Relaxed structures: Fm-3m Cu(111) on Fm-3m Li3Sb(110)

11 cells of Cu(111) on 2 of Li3Sb(110), with [2-31] along [001]; the film is strained by +2.9% and −3.5% in the plane and +0.3% along its normal. The learned potential PET-MAD placed the film on the substrate, for up to three pairs of terminations. DFT then relaxed up to 6 Å on each side of the interface, with the rest of the substrate held and the rest of the film rigid, and the same atoms of each slab alone.

The interface (Cu66Li60Sb20), relaxed in r2SCAN+rVV10:
146
Lattice="0 6.5257 0 -9.2287 0 0 0 0 48" pbc="T T F"
Li -9.223 1.407 7.44
Li -4.608 1.407 7.44
Li -9.222 5.12 7.447
Li -4.608 5.12 7.447
Sb -6.916 0.004 7.5
Sb -2.302 0.004 7.5
Li -6.914 3.261 7.77
Li -2.3 3.261 7.77
Sb -9.227 3.265 9.674
Sb -4.613 3.265 9.674
Li -4.617 0 9.782
Li -0.003 0 9.782
Li -6.92 1.572 9.801
Li -2.306 1.572 9.801
Li -6.921 4.956 9.799
Li -2.307 4.956 9.799
Sb -6.921 0 12.066
Sb -2.307 0 12.066
Li -4.614 1.631 12.066
Li 0 1.631 12.066
Li -6.921 3.263 12.066
Li -2.307 3.263 12.066
Li -4.614 4.894 12.066
Li 0 4.894 12.066
Li -4.614 0 14.373
Li 0 0 14.373
Li -6.921 1.631 14.373
Li -2.307 1.631 14.373
Sb -4.614 3.263 14.373
Sb 0 3.263 14.373
Li -6.921 4.894 14.373
Li -2.307 4.894 14.373
Sb -6.921 0 16.68
Sb -2.307 0 16.68
Li -4.614 1.631 16.68
Li 0 1.631 16.68
Li -6.921 3.263 16.68
Li -2.307 3.263 16.68
Li -4.614 4.894 16.68
Li 0 4.894 16.68
Li -4.614 0 18.988
Li 0 0 18.988
Li -6.921 1.631 18.988
Li -2.307 1.631 18.988
Sb -4.614 3.263 18.988
Sb 0 3.263 18.988
Li -6.921 4.894 18.988
Li -2.307 4.894 18.988
Sb -6.921 0 21.295
Sb -2.307 0 21.295
Li -4.614 1.631 21.295
Li 0 1.631 21.295
Li -6.921 3.263 21.295
Li -2.307 3.263 21.295
Li -4.614 4.894 21.295
Li 0 4.894 21.295
Li -4.614 0 23.602
Li 0 0 23.602
Li -6.921 1.631 23.602
Li -2.307 1.631 23.602
Sb -4.614 3.263 23.602
Sb 0 3.263 23.602
Li -6.921 4.894 23.602
Li -2.307 4.894 23.602
Li -4.623 1.605 25.821
Li -0.016 4.917 25.823
Sb -6.935 0 25.937
Li -0.025 1.595 25.873
Li -6.941 3.255 25.866
Li -2.326 3.264 25.924
Li -4.623 4.924 25.873
Sb -2.321 6.521 25.874
Li -4.663 0.176 28.13
Sb -4.558 3.222 28.076
Sb -0.096 3.292 28.074
Li -9.221 6.338 28.141
Li -2.307 1.575 28.181
Li -7.011 1.75 28.228
Li -6.858 4.781 28.223
Li -2.357 4.933 28.187
Cu -4.042 1.704 30.324
Cu -0.651 4.752 30.329
Cu -1.466 2.353 30.407
Cu -8.181 2.939 30.423
Cu -5.744 3.51 30.417
Cu -3.208 4.093 30.409
Cu -2.345 6.49 30.381
Cu -9.036 0.591 30.494
Cu -6.528 1.086 30.527
Cu -7.397 5.348 30.536
Cu -4.871 5.851 30.468
Cu -2.602 1.449 32.424
Cu -1.767 3.813 32.429
Cu -5.089 0.839 32.488
Cu -0.093 2.038 32.507
Cu -6.808 2.618 32.473
Cu -4.29 3.201 32.462
Cu -8.502 4.389 32.498
Cu -5.965 4.978 32.51
Cu -3.441 5.57 32.469
Cu -0.93 6.169 32.461
Cu -7.659 0.251 32.558
Cu -3.705 0.531 34.517
Cu -1.215 1.109 34.514
Cu -7.915 1.722 34.549
Cu -5.4 2.308 34.524
Cu -2.875 2.902 34.518
Cu -0.382 3.488 34.535
Cu -7.083 4.085 34.543
Cu -4.551 4.678 34.531
Cu -2.046 5.268 34.514
Cu -8.766 5.858 34.55
Cu -6.228 6.462 34.531
Cu -2.315 0.211 36.587
Cu -9.027 0.804 36.587
Cu -6.51 1.398 36.587
Cu -3.993 1.991 36.587
Cu -1.476 2.584 36.587
Cu -8.188 3.177 36.587
Cu -5.671 3.77 36.587
Cu -3.154 4.364 36.587
Cu -0.637 4.957 36.587
Cu -7.349 5.55 36.587
Cu -4.832 6.144 36.587
Cu -7.609 0.48 38.625
Cu -5.092 1.073 38.625
Cu -2.575 1.667 38.625
Cu -0.058 2.26 38.625
Cu -6.77 2.853 38.625
Cu -4.253 3.446 38.625
Cu -1.736 4.04 38.625
Cu -8.448 4.633 38.625
Cu -5.931 5.226 38.625
Cu -3.414 5.819 38.625
Cu -0.897 6.412 38.625
Cu -6.193 0.155 40.656
Cu -3.676 0.749 40.656
Cu -1.16 1.342 40.656
Cu -7.871 1.935 40.656
Cu -5.354 2.528 40.656
Cu -2.838 3.122 40.656
Cu -0.321 3.715 40.656
Cu -7.032 4.308 40.656
Cu -4.516 4.901 40.656
Cu -1.999 5.495 40.656
Cu -8.71 6.088 40.656

The strained slab of Fm-3m Cu(111) alone (Cu66), relaxed in r2SCAN+rVV10:
66
Lattice="0 6.5257 0 -9.2287 0 0 0 0 24" pbc="T T F"
Cu -9.053 0.56 6.915
Cu -6.538 1.153 6.915
Cu -4.02 1.747 6.915
Cu -1.502 2.34 6.914
Cu -8.215 2.933 6.914
Cu -5.698 3.526 6.915
Cu -3.181 4.119 6.916
Cu -0.664 4.713 6.914
Cu -7.376 5.305 6.913
Cu -4.859 5.899 6.915
Cu -2.342 6.492 6.915
Cu -7.644 0.238 8.947
Cu -5.127 0.833 8.947
Cu -2.608 1.427 8.945
Cu -0.092 2.018 8.947
Cu -6.804 2.611 8.947
Cu -4.288 3.206 8.947
Cu -1.769 3.799 8.947
Cu -8.482 4.391 8.947
Cu -5.965 4.986 8.946
Cu -3.448 5.579 8.948
Cu -0.932 6.172 8.948
Cu -3.715 0.516 10.982
Cu -1.199 1.107 10.983
Cu -7.91 1.701 10.983
Cu -5.393 2.295 10.984
Cu -2.877 2.888 10.982
Cu -0.36 3.48 10.983
Cu -7.071 4.075 10.982
Cu -4.555 4.668 10.983
Cu -2.038 5.26 10.984
Cu -8.75 5.853 10.983
Cu -6.232 6.448 10.982
Cu -2.305 0.193 13.018
Cu -9.017 0.786 13.018
Cu -6.5 1.379 13.018
Cu -3.983 1.972 13.018
Cu -1.466 2.566 13.018
Cu -8.178 3.159 13.018
Cu -5.661 3.752 13.018
Cu -3.144 4.346 13.018
Cu -0.627 4.939 13.018
Cu -7.339 5.532 13.018
Cu -4.822 6.125 13.018
Cu -7.599 0.462 15.056
Cu -5.082 1.055 15.056
Cu -2.566 1.648 15.056
Cu -0.049 2.241 15.056
Cu -6.76 2.835 15.056
Cu -4.244 3.428 15.056
Cu -1.727 4.021 15.056
Cu -8.438 4.614 15.056
Cu -5.921 5.208 15.056
Cu -3.405 5.801 15.056
Cu -0.888 6.394 15.056
Cu -6.184 0.137 17.087
Cu -3.667 0.73 17.087
Cu -1.15 1.323 17.087
Cu -7.862 1.917 17.087
Cu -5.345 2.51 17.087
Cu -2.828 3.103 17.087
Cu -0.311 3.696 17.087
Cu -7.023 4.29 17.087
Cu -4.506 4.883 17.087
Cu -1.989 5.476 17.087
Cu -8.701 6.069 17.087
